Relaxed structures: R-3m PtCoO2(01-12) on Fm-3m BaSe(100)

5 cells of PtCoO2(01-12) on 4 of BaSe(100), with [20-2-1] along [001]; the film is strained by +5.0% and −4.0% in the plane and +0.5% along its normal. The learned potential PET-MAD placed the film on the substrate, for up to three pairs of terminations. DFT then relaxed up to 6 Å on each side of the interface, with the rest of the substrate held and the rest of the film rigid, and the same atoms of each slab alone.

The interface (24 Ba, 25 Co, 50 O, 25 Pt and 24 Se atoms), relaxed in r2SCAN+rVV10:
148
Lattice="4.6734 4.6734 0 -9.3468 9.3468 0 0 0 43.2" pbc="T T F"
Se 0.002 0.005 6.942
Se -4.672 4.679 6.942
Se 0.002 4.679 6.942
Se -4.672 9.352 6.942
Ba -2.334 2.341 6.964
Ba 2.339 2.34 6.964
Ba -7.008 7.014 6.964
Ba -2.334 7.014 6.964
Ba 0.003 0.005 10.194
Se -2.335 2.343 10.199
Se 2.338 2.343 10.199
Ba -4.67 4.679 10.194
Ba 0.003 4.679 10.194
Se -7.008 7.017 10.199
Se -2.335 7.017 10.199
Ba -4.67 9.352 10.194
Se 0 0 13.514
Ba -2.337 2.337 13.514
Ba 2.337 2.337 13.514
Se -4.673 4.673 13.514
Se 0 4.673 13.514
Ba -7.01 7.01 13.514
Ba -2.337 7.01 13.514
Se -4.673 9.347 13.514
Ba 0 0 16.819
Se -2.337 2.337 16.819
Se 2.337 2.337 16.819
Ba -4.673 4.673 16.819
Ba 0 4.673 16.819
Se -7.01 7.01 16.819
Se -2.337 7.01 16.819
Ba -4.673 9.347 16.819
Ba 2.299 6.977 20.003
Se -0.027 4.607 20.081
Se -4.674 4.775 20.075
Ba -7.01 7.04 20.136
Ba -2.278 7.04 20.106
Se -4.682 13.961 20.137
Ba 2.296 2.307 20.225
Se -4.672 9.371 20.167
Se 2.117 6.946 23.046
Ba -4.509 4.732 23.338
Se -2.135 7.148 23.309
Ba -0.171 4.583 23.411
Ba 4.413 4.688 23.485
Ba -4.475 9.363 23.512
Se 2.181 2.202 23.7
Se -6.984 7.141 23.973
O -3.255 4.932 25.807
O -4.196 7.764 25.84
O -5.07 10.511 25.781
O 3.337 4.121 25.856
O 2.403 6.84 25.995
Co -6.535 11.666 26.251
Co 1.907 5.137 26.448
Pt -1.475 5.522 26.433
Co -4.689 6.054 26.407
Co 0.954 7.886 26.429
Pt -2.412 8.325 26.44
Co -5.643 8.814 26.402
Pt -3.295 11.141 26.407
Pt -0.513 2.772 26.496
Pt -8.93 9.354 26.536
O 1.325 3.364 26.89
O 0.343 6.144 26.943
O -0.592 8.948 26.911
O -7.107 9.932 26.911
O -6.187 7.085 26.967
O -6.075 11.8 28.141
O -3.297 3.395 28.227
O 2.323 5.256 28.246
O -4.216 6.184 28.211
O -5.149 9.008 28.183
Co 1.792 3.507 28.713
Co 0.833 6.318 28.747
Co -5.693 7.262 28.746
Co -0.102 9.125 28.73
Pt -3.368 9.615 28.721
Co -6.624 10.078 28.711
Pt -0.564 1.181 28.797
Pt -1.506 3.994 28.771
Pt -2.444 6.792 28.773
Pt -4.294 12.365 28.75
O 1.242 1.779 29.282
O 0.294 4.576 29.287
O -0.65 7.388 29.29
O -7.175 8.32 29.283
O -1.578 10.2 29.281
O 2.284 3.684 30.538
O -4.262 4.622 30.542
O -6.128 10.231 30.538
O 1.346 6.492 30.55
O -5.192 7.428 30.55
Co 1.738 1.948 31.085
Pt -1.534 2.415 31.085
Pt 4.075 4.284 31.085
Co 0.804 4.752 31.085
Pt -2.468 5.219 31.085
Co -0.131 7.556 31.085
Pt -3.403 8.023 31.085
Co -6.674 8.491 31.085
Co -1.066 10.361 31.085
Pt -4.338 10.827 31.085
O 0.261 3.014 31.62
O -0.674 5.818 31.62
O -1.608 8.622 31.62
O -8.151 9.557 31.62
O -2.543 11.426 31.62
O 1.319 4.924 32.879
O -5.224 5.859 32.879
O 0.385 7.728 32.879
O -6.158 8.663 32.879
O -7.093 11.467 32.879
Co 0.782 3.187 33.432
Pt -2.492 3.654 33.39
Pt 3.117 5.523 33.39
Co -0.153 5.991 33.432
Pt -3.426 6.458 33.39
Co -6.696 6.926 33.432
Co -1.088 8.795 33.432
Pt -4.361 9.262 33.39
Co -7.63 9.73 33.432
Pt -5.296 12.066 33.39
O 0.237 1.448 33.954
O -0.698 4.252 33.954
O -1.633 7.056 33.954
O -2.568 9.86 33.954
O -3.502 12.664 33.954
O 1.283 3.354 35.247
O 0.348 6.158 35.247
O -6.195 7.092 35.247
O -0.587 8.962 35.247
O -7.129 9.896 35.247
Co 0.674 1.591 35.746
Pt 3.113 3.968 35.679
Co -0.261 4.396 35.746
Pt -3.429 4.902 35.679
Pt 2.179 6.772 35.679
Co -1.196 7.199 35.746
Pt -4.364 7.706 35.679
Co -7.738 8.134 35.746
Co -2.13 10.004 35.746
Pt -5.299 10.51 35.679
O -0.749 2.676 36.288
O -1.683 5.48 36.288
O -2.618 8.284 36.288
O -9.161 9.219 36.288
O -3.553 11.088 36.288

The strained slab of R-3m PtCoO2(01-12) alone (25 Co, 50 O and 25 Pt atoms), relaxed in r2SCAN+rVV10:
100
Lattice="4.6734 4.6734 0 -9.3468 9.3468 0 0 0 24" pbc="T T F"
O 3.339 4.045 6.774
O -3.204 4.98 6.774
O 2.404 6.849 6.774
O -4.138 7.784 6.774
O -5.073 10.588 6.774
Co 1.919 5.129 7.319
Co -4.624 6.064 7.319
Co 0.984 7.933 7.319
Co -5.559 8.868 7.319
Co -6.494 11.672 7.319
Pt -0.523 2.758 7.396
Pt -1.457 5.562 7.396
Pt -2.392 8.366 7.396
Pt -8.935 9.301 7.396
Pt -3.327 11.17 7.396
O 1.31 3.369 7.838
O 0.376 6.173 7.838
O -6.167 7.107 7.838
O -0.559 8.977 7.838
O -7.102 9.912 7.838
O -3.265 3.401 9.123
O 2.342 5.271 9.123
O -4.2 6.205 9.123
O -5.135 9.009 9.123
O -6.07 11.813 9.123
Co 1.795 3.53 9.643
Co 0.861 6.335 9.643
Co -5.682 7.269 9.643
Co -0.074 9.138 9.643
Co -6.617 10.073 9.643
Pt -0.546 1.192 9.686
Pt -1.48 3.996 9.686
Pt -2.415 6.8 9.686
Pt -3.35 9.604 9.686
Pt -4.284 12.408 9.686
O 1.249 1.791 10.204
O 0.315 4.595 10.204
O -0.62 7.399 10.204
O -7.163 8.333 10.204
O -1.555 10.203 10.204
O 2.308 3.701 11.461
O -4.235 4.636 11.461
O 1.373 6.505 11.461
O -5.17 7.44 11.461
O -6.105 10.244 11.461
Co 1.764 1.962 12.002
Pt -1.508 2.429 12.001
Pt 4.1 4.298 12.001
Co 0.829 4.766 12.002
Pt -2.443 5.233 12.001
Co -0.105 7.57 12.002
Pt -3.377 8.037 12.001
Co -6.648 8.505 12.002
Co -1.04 10.374 12.002
Pt -4.312 10.841 12.001
O 0.287 3.028 12.537
O -0.648 5.832 12.537
O -1.583 8.636 12.537
O -8.126 9.571 12.537
O -2.517 11.44 12.537
O 1.345 4.938 13.795
O -5.198 5.872 13.795
O 0.41 7.742 13.795
O -6.133 8.677 13.795
O -7.067 11.481 13.795
Co 0.807 3.201 14.349
Pt -2.466 3.668 14.306
Pt 3.142 5.537 14.306
Co -0.127 6.005 14.349
Pt -3.401 6.472 14.306
Co -6.67 6.94 14.349
Co -1.062 8.809 14.349
Pt -4.335 9.276 14.306
Co -7.605 9.744 14.349
Pt -5.27 12.08 14.306
O 0.262 1.462 14.871
O -0.673 4.266 14.871
O -1.607 7.07 14.871
O -2.542 9.874 14.871
O -3.477 12.678 14.871
O 1.308 3.367 16.163
O 0.374 6.172 16.163
O -6.169 7.106 16.163
O -0.561 8.976 16.163
O -7.104 9.91 16.163
Pt 3.139 3.981 16.596
Pt -3.404 4.916 16.596
Pt 2.204 6.786 16.596
Pt -4.338 7.72 16.596
Pt -5.273 10.524 16.596
Co 0.699 1.605 16.663
Co -0.235 4.409 16.663
Co -1.17 7.213 16.663
Co -7.713 8.148 16.663
Co -2.105 10.018 16.663
O -0.723 2.69 17.204
O -1.658 5.494 17.204
O -2.592 8.298 17.204
O -9.135 9.233 17.204
O -3.527 11.102 17.204
